Relaxed crystal structures

Tl3SbSe4 (I-43m), relaxed in r2SCAN+rVV10:
{"group": "I-43m", "cell": {"a": 7.865}, "sites": [["Sb", "2a", 0, 0, 0], ["Tl", "6b", 0, 0.5, 0.5], ["Se", "8c", 0.1845, 0.1845, 0.1845]]}

In3SbSe6 (C2/m), relaxed in r2SCAN+rVV10:
{"group": "C2/m", "cell": {"a": 6.847, "b": 11.878, "c": 6.945, "beta": 110.01}, "sites": [["Sb", "2b", 0, 0.5, 0], ["In", "2c", 0, 0, 0.5], ["In", "4h", 0, 0.6555, 0.5], ["Se", "4i", 0.2461, 0, 0.2459], ["Se", "8j", 0.2491, 0.3344, 0.2677]]}

BiIn3Se6 (C2/m), relaxed in r2SCAN+rVV10:
{"group": "C2/m", "cell": {"a": 6.857, "b": 11.906, "c": 7.131, "beta": 109.67}, "sites": [["Bi", "2b", 0, 0.5, 0], ["In", "2c", 0, 0, 0.5], ["In", "4h", 0, 0.655, 0.5], ["Se", "4i", 0.2469, 0, 0.2532], ["Se", "8j", 0.2518, 0.3342, 0.2764]]}
